Relaxed surfaces of BaAu11In (C2/m)

Miller indices refer to the conventional cell with roughly a = 5.7 Å, b = 13.1 Å, c = 7.7 Å, beta = 109.4°. A slab's termination, or an adsorbate's site, needn't be the most stable one. Unless it was free, the lattice is the bulk crystal's, which may come from another functional.

A (11-1) slab with O added as an adsorbate (44 Au, 4 Ba, 4 In and 1 O atoms), relaxed in RPBE with the first 37 atoms held:
53
Lattice="8.1974 0 0 2.3805 14.1413 0 0 0 25.4195" pbc="T T F"
Au 3.54 8.988 7.002
Au 5.807 10.594 7.38
Au 1.387 7.192 7.508
Au 8.073 12.407 7.619
Au 4.148 6.368 7.676
Au 6.537 7.974 7.742
Au 8.838 9.802 7.678
Au 5.211 13.306 7.733
Au 1.948 4.448 7.78
Au 7.402 5.333 7.792
Au 2.884 11.572 7.781
Au 4.996 1.028 7.887
Au 8.03 2.623 7.998
Au 4.745 3.72 8.295
Au 10.383 14.085 8.755
Au 5.887 6.277 10.017
Au 7.077 13.348 10.017
Ba 2.38 1.888 10.214
In 6.479 1.888 10.214
Au 2.976 5.423 10.214
Ba 3.571 8.959 10.214
In 7.669 8.959 10.214
Au 4.166 12.494 10.214
Au 8.262 4.569 10.41
Au 9.452 11.64 10.41
Au 5.023 3.91 11.46
Au 6.213 10.981 11.46
Au 0.065 0.056 12.182
Au 1.255 7.127 12.182
Au 5.023 1.254 12.502
Au 6.213 8.324 12.502
Au 7.669 2.832 12.618
Au 4.166 6.367 12.618
Au 8.86 9.903 12.618
Au 5.356 13.438 12.618
Au 2.118 4.41 12.735
Au 3.309 11.481 12.735
Au 7.025 5.614 12.818
Au 8.208 12.682 12.949
Au 3.199 8.922 13.764
Au 2.2 1.93 13.946
Au 6.943 0.67 14.769
Au 2.306 6.519 15.044
Ba 5.962 10.692 15.02
Au 4.173 0.134 15.072
Au 5.106 7.29 15.129
Au 3.82 13.603 15.13
In 8.842 4.099 15.201
In 9.821 11.923 15.225
Ba 5.016 3.732 15.269
Au 7.762 6.82 15.373
Au 9.033 9.303 15.551
O 7.21 2.868 15.694

A (001) slab with O2H added as an adsorbate (44 Au, 4 Ba, 1 H, 4 In and 2 O atoms), relaxed in r2SCAN with the first 28 atoms held:
55
Lattice="6.9949 0 0 2.5139 10.2614 0 0 0 30.3662" pbc="T T F"
Au 1.179 2.617 7.18
Au 3.997 2.063 7.298
Au 7.138 9.632 7.454
Au 6.774 6.902 7.736
Au 1.998 0.073 7.849
Au 2.968 4.527 7.818
In 5.896 4.187 7.864
In 2.499 8.501 8.083
Au 6.394 1.243 8.799
Au 4.285 6.593 8.888
Au 1.652 6.379 9.768
Au 5.805 8.622 9.841
Au 0.976 3.381 9.877
Au 3.845 1.485 9.98
Au 1.39 0.351 10.697
Au 3.552 4.35 10.697
Au 6.145 5.482 10.697
Au 8.306 9.481 10.697
Au 2.462 2.37 12.315
Ba 5.96 2.37 12.315
Au 1.342 4.936 12.315
Ba 3.719 7.501 12.315
Au 7.217 7.501 12.315
Au 6.097 10.066 12.315
Au 1.373 0.391 13.933
Au 3.535 4.389 13.933
Au 6.127 5.521 13.933
Au 8.289 9.52 13.933
Au 3.812 1.416 14.882
Au 1.141 3.286 14.875
Au 8.572 6.524 14.866
Au 5.859 8.438 14.852
Au 5.44 3.569 15.863
Au 3.167 8.709 15.856
In 6.543 1.034 15.961
In 4.322 6.161 15.954
Au 6.834 5.692 17.139
Au 7.618 9.183 17.113
Au 2.106 0.624 17.173
Au 2.909 3.988 17.177
Au 2.402 6.841 17.815
Au 5.049 8.094 17.831
Au 4.647 1.773 17.893
Au 7.332 2.87 17.858
Au 7.228 7.459 19.415
Au 1.346 4.951 19.514
Au 2.449 2.302 19.569
Au 6.143 9.967 19.57
Ba 2.748 9.687 20.087
Ba 4.622 5.367 20.244
Au 7.117 2.929 20.836
Au 4.775 1.81 20.871
O 3.67 7.54 21.066
H 5.51 8.089 21.32
O 4.905 7.525 21.853

A (11-1) slab with O2H added as an adsorbate (44 Au, 4 Ba, 1 H, 4 In and 2 O atoms), relaxed in r2SCAN with the first 27 atoms held:
55
Lattice="7.8814 0 0 2.1397 13.8252 0 0 0 25.3953" pbc="T T F"
Au 3.183 8.822 7.048
Au 5.312 10.558 7.484
Au 8.962 7.05 7.644
Au 6.715 5.352 7.745
Au 3.799 6.254 7.685
Au 8.289 9.634 7.698
Au 2.575 11.389 7.736
Au 7.549 12.208 7.724
Au 4.854 1.054 7.834
Au 7.276 2.698 7.823
Au 1.592 4.357 7.82
Au 5.995 7.975 7.75
Au 4.761 13.249 7.77
Au 4.333 3.657 8.158
Au 7.726 0.104 8.493
Au 5.521 6.344 10.106
Au 6.591 13.256 10.106
Ba 2.14 1.936 10.17
In 6.08 1.936 10.17
Au 7.71 4.441 10.234
Au 2.675 5.392 10.17
Ba 3.21 8.849 10.17
In 7.15 8.849 10.17
Au 8.779 11.353 10.234
Au 3.744 12.305 10.17
Au 4.697 3.977 11.448
Au 5.767 10.89 11.448
Au 7.659 0.095 11.67
Au 8.737 7.03 11.688
Au 4.632 1.452 12.498
Au 1.819 4.354 12.535
Au 5.841 8.244 12.537
Au 4.732 13.363 12.537
Au 3.742 6.387 12.551
Au 8.304 9.7 12.615
Au 2.792 11.344 12.635
Au 7.325 2.76 12.657
Au 6.608 5.484 12.881
Au 7.578 12.441 12.906
Au 2.887 8.855 13.681
Au 1.922 2.002 13.97
Au 6.686 0.681 14.431
Au 3.986 0.233 14.926
In 8.42 4.257 15.001
Au 2.107 6.52 14.973
Au 4.746 7.292 15.021
Ba 5.475 10.597 15.027
Au 3.468 13.408 15.134
Ba 4.56 3.789 15.212
Au 7.325 6.863 15.232
In 9.211 11.779 15.154
Au 8.556 9.238 15.526
O 6.857 3.487 16.3
H 6.606 5.334 16.901
O 6.236 4.468 17.201

A (11-1) slab with O2H added as an adsorbate (44 Au, 4 Ba, 1 H, 4 In and 2 O atoms), relaxed in r2SCAN with the first 27 atoms held:
55
Lattice="7.8814 0 0 2.1397 13.8252 0 0 0 25.3953" pbc="T T F"
Au 3.183 8.822 7.048
Au 5.312 10.558 7.484
Au 8.962 7.05 7.644
Au 6.715 5.352 7.745
Au 3.799 6.254 7.685
Au 8.289 9.634 7.698
Au 2.575 11.389 7.736
Au 7.549 12.208 7.724
Au 4.854 1.054 7.834
Au 7.276 2.698 7.823
Au 1.592 4.357 7.82
Au 5.995 7.975 7.75
Au 4.761 13.249 7.77
Au 4.333 3.657 8.158
Au 7.726 0.104 8.493
Au 5.521 6.344 10.106
Au 6.591 13.256 10.106
Ba 2.14 1.936 10.17
In 6.08 1.936 10.17
Au 7.71 4.441 10.234
Au 2.675 5.392 10.17
Ba 3.21 8.849 10.17
In 7.15 8.849 10.17
Au 8.779 11.353 10.234
Au 3.744 12.305 10.17
Au 4.697 3.977 11.448
Au 5.767 10.89 11.448
Au 7.655 0.089 11.643
Au 8.738 7.021 11.676
Au 4.636 1.476 12.526
Au 1.821 4.349 12.542
Au 3.748 6.386 12.546
Au 5.848 8.238 12.537
Au 4.746 13.377 12.533
Au 8.317 9.691 12.598
Au 2.807 11.356 12.636
Au 7.336 2.75 12.671
Au 6.62 5.468 12.884
Au 7.585 12.424 12.893
Au 2.899 8.862 13.667
Au 1.954 2.009 14.006
Au 6.722 0.632 14.395
Au 4.013 0.206 14.928
Au 2.096 6.529 14.948
In 8.445 4.237 15.037
Au 4.739 7.3 15.02
Ba 5.492 10.592 15.03
In 9.24 11.744 15.146
Au 3.49 13.4 15.139
Au 7.311 6.834 15.224
Ba 4.574 3.855 15.263
Au 8.549 9.207 15.497
H 6.76 1.913 16.316
O 6.829 3.877 16.435
O 6.317 2.58 16.897

A (11-2) slab with O2H added as an adsorbate (33 Au, 3 Ba, 1 H, 3 In and 2 O atoms), relaxed in r2SCAN with the first 21 atoms held:
42
Lattice="6.9949 0 0 -3.4459 10.7384 0 0 0 26.73" pbc="T T F"
Au 2.443 1.723 7.059
Au 4.508 0.083 7.542
Au -1.473 9.839 7.924
Au -0.053 1.284 8.107
Ba 4.726 3.842 8.248
Au 1.206 3.784 8.337
Au 2.973 8.984 8.459
Au 2.418 6.274 8.719
Au -2.045 7.189 9.197
Au 0.445 8.421 9.366
Au 2.4 1.503 9.897
In 5.357 0.286 10.13
Au 0.137 5.655 10.13
Au -2.359 9.898 10.62
Au -0.149 2.765 10.887
Au 2.329 4.156 10.948
Au 4.922 4.988 11.716
Au 4.237 2.171 11.87
Au -0.984 7.541 11.87
Ba 2.514 7.541 11.87
Au 0.106 10.093 12.023
Au 1.521 1.358 12.648
Au 0.42 5.169 13.041
Au 5.946 0.127 13.225
Au -2.159 9.347 13.576
In 2.71 3.784 13.694
Au -0.619 2.712 14.097
Au -1.982 6.407 14.145
Au 0.679 9.061 14.485
Au 1.02 0.781 15.352
Au 3.096 8.124 15.366
Au 4.581 4.022 15.694
Au 0.14 4.857 15.861
Au 2.144 2.953 16.352
Au -1.449 9.267 16.38
Au 2.614 5.681 16.622
Ba 4.867 0.659 16.757
Au -1.821 6.631 16.917
In 0.744 7.616 16.917
H 3.191 8.999 18.005
O 1.261 9.295 18.241
O 2.663 9.7 18.437

A (11-2) slab with O2H added as an adsorbate (33 Au, 3 Ba, 1 H, 3 In and 2 O atoms), relaxed in r2SCAN with the first 18 atoms held:
42
Lattice="6.9949 0 0 -3.4459 10.7384 0 0 0 26.73" pbc="T T F"
In 0.055 7.525 7.172
Au 4.254 6.702 7.37
Au -1.941 9.346 7.525
Au 3.816 4.013 8.001
Au -0.642 4.979 8.13
Ba 3.839 0.647 8.632
Au 1.307 3.16 8.73
Au 0.291 0.671 8.883
Au 1.9 6.095 8.852
Au 2.711 8.797 8.891
Au 0.276 8.214 9.933
Au 5.841 2.93 10.13
Au 4.698 6.501 10.096
In 3.117 4.057 10.62
Au -2.104 9.426 10.62
Au 0.392 5.183 11.111
Au 6.145 0.187 11.439
Au 1.628 1.578 11.378
Au 0.168 10.101 12.234
Au 4.221 2.136 12.268
Au -0.912 7.552 12.439
Ba 2.474 7.534 12.478
Au 4.865 5.049 12.595
Au -0.223 2.905 13.129
Au 2.364 4.037 13.295
Au -2.392 9.91 13.44
In 5.645 0.493 14.127
Au 0.102 5.494 14.196
Au 2.856 1.246 14.496
Au -2.03 7.03 15.017
Au 2.52 5.948 15.43
Au 0.504 7.867 15.615
Au 1.201 3.372 15.726
Au 3.047 8.751 15.793
Au -1.41 9.698 16.127
Au 0.065 0.933 16.418
Ba 4.891 3.731 16.411
Au 1.133 10.527 16.554
Au 2.525 1.514 17.315
O 3.964 2.649 18.532
O 3.583 4.066 18.68
H 2.636 4.016 18.866

A (001) slab with H added as an adsorbate (44 Au, 4 Ba, 1 H and 4 In atoms), relaxed in r2SCAN with the first 28 atoms held:
53
Lattice="6.9949 0 0 2.5139 10.2614 0 0 0 30.3662" pbc="T T F"
Au 1.179 2.617 7.18
Au 3.997 2.063 7.298
Au 7.138 9.632 7.454
Au 6.774 6.902 7.736
Au 1.998 0.073 7.849
Au 2.968 4.527 7.818
In 5.896 4.187 7.864
In 2.499 8.501 8.083
Au 6.394 1.243 8.799
Au 4.285 6.593 8.888
Au 1.652 6.379 9.768
Au 5.805 8.622 9.841
Au 0.976 3.381 9.877
Au 3.845 1.485 9.98
Au 1.39 0.351 10.697
Au 3.552 4.35 10.697
Au 6.145 5.482 10.697
Au 8.306 9.481 10.697
Au 2.462 2.37 12.315
Ba 5.96 2.37 12.315
Au 1.342 4.936 12.315
Ba 3.719 7.501 12.315
Au 7.217 7.501 12.315
Au 6.097 10.066 12.315
Au 1.373 0.391 13.933
Au 3.535 4.389 13.933
Au 6.127 5.521 13.933
Au 8.289 9.52 13.933
Au 3.831 1.461 14.835
Au 1.08 3.301 14.809
Au 1.629 6.569 14.809
Au 5.786 8.471 14.833
Au 5.431 3.548 15.913
In 6.545 1.024 15.952
In 4.408 6.177 15.972
Au 3.11 8.676 15.955
Au 7.134 5.463 17.003
Au 7.485 9.159 17.04
Au 2.24 0.564 17.075
Au 2.827 3.801 17.065
Au 4.719 1.734 18.02
Au 7.367 2.653 18.02
Au 2.546 6.667 17.964
Au 4.963 8.031 18.03
Au 7.258 7.337 19.311
Au 1.393 4.819 19.62
Ba 4.915 4.842 19.645
Au 6.186 9.884 19.63
Au 2.531 2.212 19.695
Ba 2.638 9.855 19.68
Au 4.782 1.659 21.071
Au 7.259 2.828 21.066
H 6.056 2.169 22.177

A (001) slab with H added as an adsorbate (44 Au, 4 Ba, 1 H and 4 In atoms), relaxed in r2SCAN with the first 28 atoms held:
53
Lattice="6.9949 0 0 2.5139 10.2614 0 0 0 30.3662" pbc="T T F"
Au 4.842 1.628 6.872
Au 7.224 2.737 6.885
Au 1.451 4.781 8.244
Ba 4.915 4.76 8.162
Ba 2.678 9.845 8.153
Au 6.18 9.815 8.249
Au 2.535 2.151 8.262
Au 7.287 7.289 8.351
Au 2.543 6.708 9.847
Au 5.054 7.892 9.845
Au 4.742 1.596 9.919
Au 7.37 2.719 9.932
Au 2.292 0.495 10.785
Au 2.833 3.786 10.785
Au 7.047 5.626 10.785
Au 7.588 8.917 10.785
In 6.563 0.99 11.91
Au 5.442 3.555 11.91
In 4.322 6.121 11.91
Au 3.202 8.686 11.91
Au 3.838 1.485 13.034
Au 1.057 3.325 13.034
Au 8.592 6.616 13.034
Au 5.811 8.456 13.034
Au 1.373 0.391 13.933
Au 3.535 4.389 13.933
Au 6.127 5.521 13.933
Au 8.289 9.52 13.933
Au 1.334 4.925 15.535
Au 6.097 10.062 15.51
Au 2.515 2.382 15.572
Ba 5.943 2.386 15.575
Ba 3.706 7.495 15.578
Au 7.207 7.487 15.561
Au 1.308 0.323 17.156
Au 3.626 4.424 17.235
Au 8.395 9.44 17.212
Au 6.102 5.452 17.25
Au 1.125 3.339 17.911
Au 5.861 8.524 17.903
Au 3.745 1.342 17.957
Au 8.544 6.581 18.007
Au 6.446 1.398 18.921
Au 4.136 6.642 19.057
In 6.534 4.507 20.035
Au 2.463 4.623 20.031
Au 7.15 9.988 20.132
Au 4.491 2.759 20.246
Au 4.407 9.289 20.213
Au 1.856 1.917 20.316
Au 6.495 7.236 20.38
In 2.077 7.969 20.468
H 1.499 0.415 21.184

A (001) slab with H added as an adsorbate (44 Au, 4 Ba, 1 H and 4 In atoms), relaxed in r2SCAN with the first 28 atoms held:
53
Lattice="6.9949 0 0 2.5139 10.2614 0 0 0 30.3662" pbc="T T F"
Au 4.842 1.628 6.872
Au 7.224 2.737 6.885
Au 1.451 4.781 8.244
Ba 4.915 4.76 8.162
Ba 2.678 9.845 8.153
Au 6.18 9.815 8.249
Au 2.535 2.151 8.262
Au 7.287 7.289 8.351
Au 2.543 6.708 9.847
Au 5.054 7.892 9.845
Au 4.742 1.596 9.919
Au 7.37 2.719 9.932
Au 2.292 0.495 10.785
Au 2.833 3.786 10.785
Au 7.047 5.626 10.785
Au 7.588 8.917 10.785
In 6.563 0.99 11.91
Au 5.442 3.555 11.91
In 4.322 6.121 11.91
Au 3.202 8.686 11.91
Au 3.838 1.485 13.034
Au 1.057 3.325 13.034
Au 8.592 6.616 13.034
Au 5.811 8.456 13.034
Au 1.373 0.391 13.933
Au 3.535 4.389 13.933
Au 6.127 5.521 13.933
Au 8.289 9.52 13.933
Au 7.201 7.477 15.519
Au 6.111 10.107 15.517
Au 2.483 2.409 15.598
Ba 5.944 2.404 15.553
Au 1.33 4.922 15.565
Ba 3.708 7.49 15.563
Au 1.382 0.365 17.146
Au 8.427 9.48 17.084
Au 3.566 4.405 17.313
Au 6.051 5.464 17.284
Au 3.895 1.485 17.945
Au 5.925 8.472 17.856
Au 0.921 3.362 17.982
Au 8.5 6.648 17.996
Au 6.518 1.143 19.076
Au 4.049 6.73 19.064
Au 4.165 9.501 19.859
Au 2.37 4.676 20.002
In 6.581 4.96 20.1
Au 2.015 1.927 20.158
Au 4.673 2.945 20.186
In 8.797 8.347 20.26
Au 4.271 0.087 20.363
Au 6.225 7.627 20.568
H 5.047 3.991 21.383

A (11-1) slab with H added as an adsorbate (44 Au, 4 Ba, 1 H and 4 In atoms), relaxed in r2SCAN with the first 27 atoms held:
53
Lattice="7.8814 0 0 2.1397 13.8252 0 0 0 25.3953" pbc="T T F"
Au 3.183 8.822 7.048
Au 5.312 10.558 7.484
Au 8.962 7.05 7.644
Au 6.715 5.352 7.745
Au 3.799 6.254 7.685
Au 8.289 9.634 7.698
Au 2.575 11.389 7.736
Au 7.549 12.208 7.724
Au 4.854 1.054 7.834
Au 7.276 2.698 7.823
Au 1.592 4.357 7.82
Au 5.995 7.975 7.75
Au 4.761 13.249 7.77
Au 4.333 3.657 8.158
Au 7.726 0.104 8.493
Au 5.521 6.344 10.106
Au 6.591 13.256 10.106
Ba 2.14 1.936 10.17
In 6.08 1.936 10.17
Au 7.71 4.441 10.234
Au 2.675 5.392 10.17
Ba 3.21 8.849 10.17
In 7.15 8.849 10.17
Au 8.779 11.353 10.234
Au 3.744 12.305 10.17
Au 4.697 3.977 11.448
Au 5.767 10.89 11.448
Au 8.724 7.033 11.638
Au 7.627 0.102 11.692
Au 4.6 1.419 12.458
Au 1.75 4.402 12.607
Au 3.745 6.352 12.581
Au 5.766 8.281 12.56
Au 8.27 9.718 12.591
Au 2.712 11.377 12.624
Au 4.713 13.327 12.55
Au 7.27 2.78 12.652
Au 6.602 5.555 12.847
Au 7.547 12.471 12.968
Au 2.909 8.876 13.607
Au 1.851 1.957 13.918
Au 6.611 0.758 14.516
Au 1.822 6.529 14.697
Au 3.92 0.291 14.946
Ba 4.436 3.791 14.964
Ba 5.439 10.61 15.013
In 8.233 4.074 15.074
Au 4.521 7.22 15.099
Au 3.393 13.345 15.099
In 9.149 11.697 15.176
Au 8.48 9.094 15.401
Au 7.162 6.657 15.468
H 5.609 7.003 16.403

A (11-1) slab with H added as an adsorbate (44 Au, 4 Ba, 1 H and 4 In atoms), relaxed in r2SCAN with the first 27 atoms held:
53
Lattice="7.8814 0 0 2.1397 13.8252 0 0 0 25.3953" pbc="T T F"
Au 3.183 8.822 7.048
Au 5.312 10.558 7.484
Au 8.962 7.05 7.644
Au 6.715 5.352 7.745
Au 3.799 6.254 7.685
Au 8.289 9.634 7.698
Au 2.575 11.389 7.736
Au 7.549 12.208 7.724
Au 4.854 1.054 7.834
Au 7.276 2.698 7.823
Au 1.592 4.357 7.82
Au 5.995 7.975 7.75
Au 4.761 13.249 7.77
Au 4.333 3.657 8.158
Au 7.726 0.104 8.493
Au 5.521 6.344 10.106
Au 6.591 13.256 10.106
Ba 2.14 1.936 10.17
In 6.08 1.936 10.17
Au 7.71 4.441 10.234
Au 2.675 5.392 10.17
Ba 3.21 8.849 10.17
In 7.15 8.849 10.17
Au 8.779 11.353 10.234
Au 3.744 12.305 10.17
Au 4.697 3.977 11.448
Au 5.767 10.89 11.448
Au 7.601 0.057 11.614
Au 8.735 7.036 11.65
Au 3.724 6.381 12.54
Au 5.754 8.31 12.533
Au 4.82 13.315 12.539
Au 4.602 1.465 12.558
Au 1.714 4.443 12.604
Au 8.334 9.688 12.581
Au 2.836 11.322 12.615
Au 7.255 2.806 12.654
Au 6.58 5.582 12.82
Au 7.586 12.405 12.978
Au 2.925 8.839 13.723
Au 1.891 1.932 13.793
Au 6.68 0.703 14.383
Au 2.068 6.408 14.888
Au 3.921 0.23 14.999
Ba 4.465 3.819 14.994
Au 4.772 7.225 15.023
Au 3.357 13.29 14.967
In 8.352 3.982 15.118
Ba 5.492 10.594 15.085
In 9.233 11.507 15.086
Au 7.28 6.5 15.416
Au 8.411 8.959 15.393
H 6.269 13.796 16.569

A (11-2) slab with H added as an adsorbate (33 Au, 3 Ba, 1 H and 3 In atoms), relaxed in r2SCAN with the first 18 atoms held:
40
Lattice="6.9949 0 0 -3.4459 10.7384 0 0 0 26.73" pbc="T T F"
In 0.055 7.525 7.172
Au 4.254 6.702 7.37
Au -1.941 9.346 7.525
Au 3.816 4.013 8.001
Au -0.642 4.979 8.13
Ba 3.839 0.647 8.632
Au 1.307 3.16 8.73
Au 0.291 0.671 8.883
Au 1.9 6.095 8.852
Au 2.711 8.797 8.891
Au 0.276 8.214 9.933
Au 5.841 2.93 10.13
Au 4.698 6.501 10.096
In 3.117 4.057 10.62
Au -2.104 9.426 10.62
Au 0.392 5.183 11.111
Au 6.145 0.187 11.439
Au 1.628 1.578 11.378
Au 0.154 10.092 12.179
Au 4.257 2.161 12.294
Au -0.936 7.519 12.429
Ba 2.493 7.5 12.447
Au 4.947 4.947 12.564
Au 2.323 4.155 13.271
Au -0.193 2.787 13.384
Au -2.429 9.884 13.406
In 5.373 0.318 14.136
Au 0.092 5.567 14.238
Au 2.52 1.401 14.31
Au -2.022 7.138 15.071
Au 0.521 8.074 15.442
Au 2.517 6.116 15.514
Au 3.046 8.943 15.733
Au 1.307 3.646 15.882
Au 0.087 1.193 16.117
Ba 4.819 3.753 16.093
Au -1.389 9.848 16.05
Au 1.211 10.675 16.782
Au 2.544 1.669 17.251
H 4.009 1.148 18.011

A (11-2) slab with H added as an adsorbate (33 Au, 3 Ba, 1 H and 3 In atoms), relaxed in r2SCAN with the first 18 atoms held:
40
Lattice="6.9949 0 0 -3.4459 10.7384 0 0 0 26.73" pbc="T T F"
In 0.055 7.525 7.172
Au 4.254 6.702 7.37
Au -1.941 9.346 7.525
Au 3.816 4.013 8.001
Au -0.642 4.979 8.13
Ba 3.839 0.647 8.632
Au 1.307 3.16 8.73
Au 0.291 0.671 8.883
Au 1.9 6.095 8.852
Au 2.711 8.797 8.891
Au 0.276 8.214 9.933
Au 5.841 2.93 10.13
Au 4.698 6.501 10.096
In 3.117 4.057 10.62
Au -2.104 9.426 10.62
Au 0.392 5.183 11.111
Au 6.145 0.187 11.439
Au 1.628 1.578 11.378
Au 0.164 10.098 12.223
Au 4.225 2.145 12.293
Au -0.924 7.542 12.438
Ba 2.485 7.521 12.471
Au 4.905 5.012 12.58
Au -0.219 2.872 13.223
Au 2.343 4.086 13.268
Au -2.4 9.893 13.432
In 5.556 0.414 14.117
Au 0.119 5.537 14.217
Au 2.725 1.299 14.469
Au -1.984 7.067 15.077
Au 2.562 5.999 15.462
Au 0.564 7.916 15.637
Au 1.288 3.488 15.785
Au 3.095 8.839 15.767
Au -1.331 9.748 16.102
Ba 4.89 3.678 16.159
Au 0.186 1.031 16.275
Au 1.216 10.622 16.629
Au 2.65 1.635 17.362
H 3.781 1.948 18.471

A (11-2) slab (33 Au, 3 Ba and 3 In atoms), relaxed in r2SCAN with the first 18 atoms held:
39
Lattice="6.9949 0 0 -3.4459 10.7384 0 0 0 26.73" pbc="T T F"
In 0.055 7.525 7.172
Au 4.254 6.702 7.37
Au -1.941 9.346 7.525
Au 3.816 4.013 8.001
Au -0.642 4.979 8.13
Ba 3.839 0.647 8.632
Au 1.307 3.16 8.73
Au 0.291 0.671 8.883
Au 1.9 6.095 8.852
Au 2.711 8.797 8.891
Au 0.276 8.214 9.933
Au 5.841 2.93 10.13
Au 4.698 6.501 10.096
In 3.117 4.057 10.62
Au -2.104 9.426 10.62
Au 0.392 5.183 11.111
Au 6.145 0.187 11.439
Au 1.628 1.578 11.378
Au 0.15 10.125 12.192
Au 4.229 2.163 12.36
Au -0.958 7.521 12.407
Ba 2.52 7.52 12.392
Au 4.934 4.928 12.548
Au 2.258 4.258 13.283
Au -0.225 2.826 13.418
Au -2.403 9.901 13.434
In 5.457 0.337 14.108
Au 2.286 1.545 14.283
Au -0.001 5.664 14.266
Au 0.393 8.48 14.812
Au -2.11 7.252 15.085
Au 2.367 6.282 15.518
Au 2.9 9.007 15.755
Au 1.152 3.796 15.937
Ba 4.636 3.855 16.023
Au -1.567 9.926 16.16
Au -0.155 1.357 16.286
Au 4.425 0.097 16.618
Au 2.399 1.736 17.177
